Relaxed structures: amorphous Si60Al21Zr10B9 oxynitride with 16% N

A learned potential made each cell by melting and quenching, and DFT then relaxed it at 0 K.

A cell of the glass, with its volume free (Al7B3N10O52Si22Zr4), relaxed in r2SCAN+rVV10:
98
Lattice="11.1469 0 0 0 11.1469 0 0 0 11.1469" pbc="T T T"
Al 5.946 7.989 0.211
Si 1.194 9.478 0.162
O 10.785 9.9 0.174
N 9.232 0.817 0.61
Si 3.206 3.06 0.63
N 5.261 6.3 0.698
Si 9.833 10.536 1.32
O 4.212 1.985 1.36
Al 8.492 2.045 1.614
O 1.627 9.206 1.712
N 2.459 4.125 1.828
O 6.479 8.603 1.767
O 8.619 9.585 1.75
Si 5.803 5.671 2.127
N 6.877 2.51 2.218
O 4.979 4.21 2.37
B 7.443 9.288 2.39
Si 5.235 2.532 2.487
B 1.478 3.471 2.531
O 7.3 5.264 2.591
O 10.821 10.647 2.645
N 9.269 3.202 2.757
Si 7.723 3.747 3.147
Al 3.514 5.026 3.067
Si 0.851 9.62 3.075
N 0.751 2.779 3.304
O 4.848 6.351 3.316
O 7.331 9.723 3.732
O 0.193 8.332 3.873
O 4.701 9.89 3.881
O 4.698 2.251 3.973
Si 10.39 2.805 3.976
O 2.027 10.194 4.035
Si 3.338 9.455 4.605
O 10.135 1.322 4.678
O 7.408 3.58 4.715
O 3.43 4.866 4.796
O 3.205 7.861 4.837
Si 6.078 9.745 4.767
O 10.131 3.859 5.217
Si 0.334 7.49 5.239
O 0.994 6.057 5.251
O 7.213 6.031 5.515
Zr 4.925 6.371 5.454
O 6.069 8.253 5.541
Zr 4.047 3.068 5.699
O 6.021 10.876 5.909
N 1.935 2.975 6.041
Si 7.232 4.453 6.071
Si 10.566 0.839 6.157
O 10.056 7.437 6.176
O 0.996 0.441 6.339
O 3.512 9.757 6.265
N 5.577 4.427 6.439
O 3.68 1.192 6.548
Zr 7.958 7.679 6.546
O 1.098 8.393 6.454
O 9.735 10.697 6.621
Si 9.993 3.638 6.829
Zr 1.801 4.856 6.797
Al 2.85 8.168 6.791
Si 2.061 1.536 6.897
O 3.565 6.574 6.934
Al 4.654 10.942 6.983
O 10.26 2.063 7.185
N 8.367 4.002 7.296
O 7.765 9.394 7.505
O 11.122 4.51 7.573
Al 11.051 7.834 7.706
O 3.449 3.978 7.77
Si 9.116 10.108 8.017
O 7.795 6.706 8.146
Al 5.096 4.285 8.241
O 1.07 6.702 8.41
O 2.114 1.422 8.507
O 10.152 8.974 8.562
O 2.924 8.49 8.702
O 4.482 10.653 8.665
O 6.344 3.223 8.887
Si 7.867 3.738 8.983
O 8.864 0.107 9.116
O 5.257 5.726 9.196
B 7.599 6.439 9.52
Si 2.088 7.266 9.538
Si 3.661 9.759 9.694
O 8.853 2.666 9.785
O 0.001 1.144 9.929
O 7.954 5.13 9.869
Si 1.61 1.02 9.97
Si 9.54 1.203 10.099
O 2.968 6.198 10.286
O 7.253 7.447 10.333
N 2.212 10.551 10.387
Si 4.449 5.565 10.565
O 1.218 8.026 10.629
O 4.586 8.94 10.711
O 4.106 3.98 10.802
O 2.111 2.164 11.017

A cell of the glass, with its volume free (Al8B4N10O53Si22Zr3), relaxed in r2SCAN+rVV10:
100
Lattice="10.8204 0 0 0 10.8204 0 0 0 10.8204" pbc="T T T"
O 10.05 9.102 0.112
Al 2.823 9.5 0.053
N 5.18 1.671 0.403
O 2.093 2.397 0.499
O 9.829 1.915 0.604
Si 7.388 3.765 0.705
O 0.421 4.307 0.659
N 3.025 5.054 0.712
O 8.67 4.743 0.835
O 1.835 8.16 0.854
O 7.255 0.329 1.012
Si 1.886 3.895 1.123
O 6.096 4.62 1.091
O 3.924 10.367 1.112
B 4.549 0.725 1.28
B 6.389 1.432 1.408
Al 8.749 1.117 1.626
O 8.046 8.429 1.635
Si 9.505 9.059 1.693
Zr 6.265 9.285 1.696
Zr 4.701 5.751 1.775
N 7.411 2.531 2.012
O 10.625 7.988 2.343
O 5.448 0.797 2.439
O 4.762 7.868 2.428
N 9.657 10.573 2.439
Si 1.399 8.387 2.46
O 1.965 3.741 2.721
O 1.49 9.978 2.711
Si 0.253 0.05 3.308
O 0.632 1.614 3.331
O 3.293 1.49 3.368
O 2.334 7.568 3.437
O 7.573 4.967 3.542
Si 2.024 2.402 3.616
Si 7.23 3.351 3.645
O 6.855 9.809 3.637
N 4.295 5.737 3.78
Si 3.942 7.394 3.868
Al 4.882 1.543 4.085
O 7.202 7.574 4.095
N 5.68 3.185 4.212
B 7.545 8.906 4.341
O 8.469 2.797 4.644
Si 7.646 6.152 4.65
O 0.101 10.379 4.838
Al 4.963 4.65 5.076
O 2.171 2.893 5.151
O 9.166 6.292 5.173
O 4.305 8.167 5.191
O 8.597 9.137 5.211
O 5.144 0.883 5.631
O 0.587 4.889 5.772
O 6.484 5.742 5.773
Si 9.739 10.066 5.873
Si 9.089 2.724 6.141
O 8.982 0.706 6.255
Si 1.184 3.46 6.268
Si 10.071 5.617 6.314
O 10.689 2.495 6.389
O 9.069 4.373 6.825
N 4.466 4.833 6.867
O 2.115 7.97 6.862
Al 3.848 8.365 6.881
Si 5.301 0.257 7.083
N 10.478 9.463 7.277
O 4.184 10.002 7.34
O 6.86 10.52 7.265
O 7.92 2.444 7.377
Si 5.755 5.899 7.358
O 10.552 6.73 7.362
Si 0.676 8.071 7.517
Si 8.011 0.742 7.648
O 2.078 3.552 7.608
N 5.159 7.385 7.924
Si 3.432 4.332 8.1
O 5.484 1.39 8.3
O 6.891 5.287 8.323
Al 7.952 3.961 8.505
N 8.916 0.626 9.023
O 2.836 5.532 9.066
O 0.867 8.357 9.13
O 0.544 1.562 9.194
O 4.275 3.485 9.235
Zr 10.568 10.282 9.219
O 3.253 1.135 9.413
O 9.652 3.916 9.353
Si 4.671 1.947 9.581
Si 4.953 7.856 9.563
O 3.595 8.727 9.589
Al 9.727 2.134 9.76
O 7.373 3.127 10.028
Si 1.85 1.344 10.147
B 3.396 5.66 10.307
O 10.261 6.364 10.337
O 4.516 6.494 10.481
O 5.993 8.536 10.615
O 1.485 10.619 10.575
Si 9.97 4.864 10.718
Al 0.365 7.728 10.657

A cell of the glass, with its volume free (Al7B3N10O52Si22Zr4), relaxed in r2SCAN+rVV10:
98
Lattice="10.7414 0 0 0 10.7414 0 0 0 10.7414" pbc="T T T"
O 7.291 5.004 0.115
N 7.917 2.258 0.349
Zr 3.76 4.807 0.365
O 10.233 8.664 0.621
Si 0.856 9.561 0.642
O 2.124 8.668 0.711
Al 6.527 8.688 0.674
O 6.625 10.465 0.778
Al 3.546 7.798 0.884
O 0.008 2.352 1.145
Zr 10.657 4.343 1.084
O 4.901 8.771 1.262
Al 4.738 10.708 1.303
O 2.724 6.367 1.548
O 7.812 7.815 1.493
O 4.968 1.775 1.56
B 8.27 2.481 1.717
O 9.725 6.276 1.695
Si 9.448 7.902 1.807
O 0.717 10.631 1.825
Zr 7.639 5.686 1.939
O 8.749 3.772 2.036
O 5.581 5.866 2.024
Si 0.806 1.441 2.194
O 2.281 2.006 2.398
N 3.924 3.941 2.369
B 4.518 2.583 2.487
O 8.035 1.488 2.638
O 1.268 4.864 2.862
O 4.436 10.431 3.013
Si 2.025 6.427 3.118
Si 4.661 5.294 3.245
O 9.48 8.713 3.195
Al 2.299 3.499 3.303
O 0.157 1.772 3.645
N 1.021 7.544 3.687
O 4.625 2.153 3.93
O 7.691 5.53 3.909
N 3.589 6.46 3.882
Si 7.763 1.442 4.236
Si 4.823 0.503 4.29
Si 10.678 8.565 4.338
N 5.331 4.487 4.57
O 7.578 2.987 4.666
O 0.483 10.084 4.723
N 6.47 0.446 4.827
Si 10.642 0.822 4.919
Si 6.99 4.499 4.914
O 9.027 0.817 5.031
O 2.719 3.522 4.972
Si 4.273 3.351 5.283
O 3.746 0.341 5.492
Si 4.085 7.04 5.457
O 5.703 7.072 5.625
O 9.851 8.205 5.726
O 3.614 8.547 5.947
O 0.567 1.56 6.198
O 3.364 5.989 6.435
Si 6.775 0.209 6.524
N 7.155 4.729 6.569
O 4.684 2.875 6.743
Si 3.864 9.971 6.687
O 9.347 3.222 6.896
O 8.029 9.983 6.893
O 7.123 1.744 7.049
Al 6.624 6.471 6.989
Si 8.933 8.63 6.975
Si 7.766 3.288 7.193
O 5.427 10.284 7.181
Si 10.627 2.405 7.389
O 8.019 7.428 7.459
N 2.765 10.115 7.982
O 0.86 3.451 8.126
Al 3.29 6.248 8.11
O 10.188 9.233 8.084
O 5.25 6.543 8.255
O 10.098 1.296 8.44
Al 1.424 8.912 8.41
O 2.019 7.337 8.575
Zr 5.039 2.497 8.739
O 7.379 3.439 8.779
O 3.171 4.639 8.842
N 2.94 1.995 9.126
Si 10.059 10.6 9.115
Si 2.085 3.445 9.155
Si 2.673 0.337 9.416
O 6.186 1.034 9.404
B 5.403 7.093 9.505
N 0.922 10.324 9.812
O 6.38 7.892 9.887
O 8.659 10.581 9.934
O 9.634 4.215 10.142
Si 8.068 3.755 10.211
O 5.1 3.711 10.272
O 4.264 6.757 10.31
Si 7.367 0.758 10.47
O 1.759 4.047 10.703
O 3.61 10.709 10.662

A cell of the glass, with its volume free (Al9B3N10O53Si22Zr3), relaxed in r2SCAN+rVV10:
100
Lattice="10.8602 0 0 0 10.8602 0 0 0 10.8602" pbc="T T T"
Si 2.522 3.609 0.227
Si 3.882 6.1 0.246
O 6.616 8.848 0.159
N 9.75 4.67 0.275
N 2.634 7.244 0.361
O 3.695 2.466 0.453
Si 3.419 0.861 0.625
O 7.066 4.964 0.596
O 4.6 10.619 0.622
Si 9.829 10.126 0.691
O 0.587 10.301 0.666
Si 8.329 3.913 0.778
Si 6.087 10.131 1.029
N 7.098 0.588 1.18
O 1.755 4.224 1.507
Al 0.09 4.666 1.583
O 4.271 5.63 1.775
O 2.567 0.821 1.984
Al 2.326 7.84 2.126
O 8.536 3.28 2.255
N 9.337 9.929 2.298
O 0.674 8.236 2.523
O 6.253 9.665 2.632
O 3.836 8.542 2.662
Al 7.846 0.049 2.779
O 10.465 5.426 3.016
B 3.649 5.498 2.959
Si 10.108 8.682 3.19
O 2.535 6.331 3.293
Si 2.405 1.371 3.484
B 9.34 6.026 3.485
Si 5.141 8.78 3.574
O 1.225 2.518 3.672
N 9.042 7.419 3.652
O 3.872 2.022 3.906
O 4.07 4.649 3.918
O 8.217 5.281 3.952
O 5.94 7.446 4.033
O 7.972 1.191 4.055
O 2.034 0.092 4.341
Zr 8.264 3.109 4.272
Al 7.47 6.818 4.522
Si 4.62 3.279 4.556
O 6.2 3.51 4.654
O 10.434 9.368 4.677
O 4.873 9.78 4.768
Si 1.934 6.216 4.895
Si 0.933 3.296 5.109
O 1.821 4.656 5.177
O 0.572 6.913 5.222
Al 0.693 10.583 5.287
N 10.167 3.614 5.437
O 3.087 6.983 5.731
O 10.546 0.921 5.96
Al 10.729 8.223 6.049
O 1.834 2.388 6.14
O 4.351 3.169 6.242
O 7.265 6.285 6.295
Al 4.957 10.25 6.386
O 7.878 3.564 6.514
O 1.145 9.403 6.591
Si 3.219 2.074 6.913
Zr 6.099 4.574 6.888
O 6.541 10.744 6.856
N 3.601 0.455 7.01
Si 9.435 3.813 6.952
O 9.485 7.907 7.117
Si 3.754 7.182 7.187
O 4.78 5.991 7.345
O 4.284 8.755 7.285
Si 10.236 1.118 7.504
Al 8.386 6.736 7.595
O 9.073 0.089 7.875
O 9.434 5.194 7.906
O 9.898 2.636 7.972
Zr 2.527 9.778 7.982
Si 7.511 10.601 8.099
O 0.777 0.841 8.35
O 2.916 2.555 8.436
O 2.614 7.299 8.367
O 7.464 9.043 8.587
O 6.548 4.61 8.788
Si 1.794 1.728 9.279
O 7.036 0.654 9.359
N 7.992 6.713 9.533
O 0.424 6.514 9.646
N 1.4 9.106 9.589
Al 9.787 5.694 9.674
Si 1.691 7.466 9.794
Si 6.659 5.649 10.047
Si 7.841 8.393 10.025
N 2.433 0.388 10.146
O 1.281 2.886 10.274
O 3.293 4.796 10.311
O 5.269 6.459 10.32
B 1.412 10.182 10.466
O 7.914 2.778 10.556
O 9.264 8.863 10.642
O 9.373 0.612 10.744
Si 7.845 1.194 10.672

A cell of the glass, with its volume free (Al7B3N10O52Si22Zr4), relaxed in r2SCAN+rVV10:
98
Lattice="10.9111 0 0 0 10.9111 0 0 0 10.9111" pbc="T T T"
O 6.883 5.7 0.142
O 5.249 8.535 0.199
N 9.027 3.975 0.424
O 0.446 6.007 0.439
Si 9.88 9.198 0.454
Zr 1.491 7.631 0.575
O 3.049 9.434 0.579
N 6.191 3.083 0.671
O 9.447 10.743 0.799
O 4.725 0.932 0.852
Si 7.418 4.343 0.881
Al 10.831 4.452 0.876
Al 3.464 10.854 1.608
Si 5.83 1.722 1.717
O 7.217 0.889 1.83
N 10.687 8.456 1.77
O 2.236 1.101 1.959
Si 8.74 0.501 2.085
O 2.378 6.92 2.222
N 0.652 3.787 2.377
O 7.525 4.709 2.498
O 9.582 1.785 2.581
O 8.512 7.166 2.727
Al 1.963 2.546 2.765
O 4.399 10.149 2.906
Si 10.047 7.621 3.043
N 5.153 1.835 3.337
Si 10.436 2.917 3.315
O 8.73 10.328 3.293
O 3.164 3.707 3.404
Si 7.572 6.045 3.385
O 10.785 6.264 3.646
Zr 2.049 5.723 3.656
O 6.117 6.673 3.671
Si 4.95 0.199 4.038
O 0.766 2.125 4.192
Si 4.51 3.126 4.205
O 9.586 3.737 4.362
O 5.545 4.331 4.458
O 10.002 8.409 4.553
O 3.657 6.117 4.724
Si 9.421 9.995 4.688
Si 5.206 5.899 4.783
O 6.318 10.829 4.785
Al 10.194 5.212 4.99
O 8.266 5.814 4.951
N 0.063 10.606 4.976
O 3.772 0.165 5.197
O 1.718 7.651 5.294
O 1.11 4.783 5.362
Si 0.48 1.196 5.532
Al 0.648 9.019 5.601
O 3.989 2.671 5.697
O 8.523 10.023 5.997
Si 3.4 1.272 6.283
N 5.892 6.246 6.315
Al 7.007 10.755 6.331
O 1.801 1.294 6.432
O 10.19 1.847 6.408
Si 7.441 5.616 6.42
O 7.561 4.025 6.721
O 10.398 5.447 6.833
Si 2.258 7.786 6.892
Si 1.186 4.969 6.989
O 3.89 7.985 7.046
O 7.679 1.403 7.137
N 1.217 9.054 7.349
O 8.362 6.347 7.544
O 5.93 10.254 7.544
Si 5.054 6.986 7.634
Si 9.353 1.298 7.692
N 1.991 6.256 7.669
O 3.902 1.041 7.8
O 1.433 3.622 7.801
Si 7.454 2.927 7.907
B 9.502 5.684 7.88
O 9.92 10.884 8.313
Si 4.985 0.054 8.599
O 4.238 5.897 8.557
O 6.192 7.631 8.567
N 8.955 2.633 8.705
Al 0.557 10.085 8.746
B 2.939 6.314 8.823
O 6.252 3.417 8.851
O 9.751 5.161 9.07
O 1.454 0.626 9.273
Zr 1.996 2.426 9.324
O 5.832 1.099 9.505
O 4.16 9.896 9.467
Si 9.664 3.681 9.808
O 2.642 7.001 9.926
O 3.83 2.906 9.959
Si 5.432 2.598 10.075
O 0.186 9.129 10.238
O 0.325 3.339 10.299
Zr 6.815 7.566 10.427
B 4.171 9.246 10.68
O 8.539 8.462 10.794

A cell of the glass, with its volume free (Al8B4N10O53Si21Zr4), relaxed in r2SCAN+rVV10:
100
Lattice="10.8989 0 0 0 10.8989 0 0 0 10.8989" pbc="T T T"
Al 7.162 4.355 0.024
Al 9.806 2.939 0.063
O 10.342 1.346 0.398
O 10.075 5.873 0.37
O 5.219 2.298 0.463
Al 2.398 5.263 0.465
O 3.35 6.646 0.607
Si 4.649 0.792 0.724
O 5.852 10.654 0.726
Si 6.716 7.056 1.031
O 1.322 10.631 1.135
N 7.554 5.574 1.276
Zr 7.646 10.247 1.403
O 9.434 3.676 1.601
Si 9.175 5.276 1.63
O 7.628 8.313 1.552
Si 0.253 0.884 1.688
O 1.609 4.638 1.845
Si 3.868 7.397 1.925
O 3.505 8.963 1.889
O 5.448 7.15 2.045
O 1.209 2.045 2.233
O 3.999 0.767 2.327
Al 2.658 10.332 2.372
O 7.828 0.802 2.825
O 10.273 0.303 2.928
Si 1.724 3.44 2.895
O 9.676 5.933 3.008
O 3.122 6.714 3.21
O 3.265 3.077 3.297
Si 4.267 1.863 3.634
O 5.766 2.517 3.582
Si 9.051 0.913 3.866
O 1.889 10.469 3.889
O 5.532 4.859 4.104
O 9 8.197 4.201
N 0.871 3.725 4.326
B 5.958 3.62 4.359
Si 9.337 6.589 4.423
O 9.465 2.348 4.555
Si 3.234 6.903 4.803
O 4.151 1.115 5.03
O 8.044 6.036 5.211
O 2.478 8.263 5.222
Si 1.67 9.632 5.228
N 8.724 10.804 5.213
O 4.772 7.147 5.268
Si 10.822 2.755 5.398
N 10.773 6.381 5.399
Si 9.318 9.239 5.406
Si 0.947 5.011 5.5
O 6.567 3.587 5.666
N 2.523 5.647 5.731
N 0.1 9.175 5.676
Zr 6.142 5.85 5.761
B 7.546 0.124 6.07
O 0.289 1.365 6.222
B 7.353 2.693 6.44
O 7.085 9.752 6.41
N 6.939 1.339 6.489
O 0.096 3.945 6.536
Si 0 7.678 6.5
O 2.163 10.409 6.58
O 9.222 8.073 6.783
Zr 4.72 1.183 7.032
Si 1.488 0.815 7.181
O 2.607 1.987 7.176
O 8.331 3.342 7.188
Al 3.298 5.653 7.389
O 5.039 5.411 7.471
O 0.815 7.466 7.85
O 6.402 7.758 7.77
Si 6.215 9.45 7.798
N 4.831 10.351 7.784
Al 8.163 7.388 8.091
O 2.246 4.519 8.172
O 7.558 5.683 8.199
Si 8.571 4.36 8.437
O 3.311 7.023 8.515
O 9.938 5.363 8.55
O 1.252 0.717 8.85
O 4.297 2.477 8.87
Zr 2.165 2.878 9.017
Al 5.795 6.169 8.995
O 7.258 9.889 8.985
Si 1.899 7.509 9.089
O 8.907 8.2 9.414
B 8.34 9.404 9.696
O 1.81 8.9 9.832
N 8.447 3.57 9.913
Si 10.782 5.326 9.942
N 5.658 4.629 10.037
O 1.309 6.177 10.022
O 0.368 3.74 10.137
Si 4.691 3.344 10.202
Al 1.9 10.552 10.243
O 6.282 7.202 10.364
O 3.38 0.484 10.686
O 3.136 3.782 10.663
O 8.776 10.207 10.722
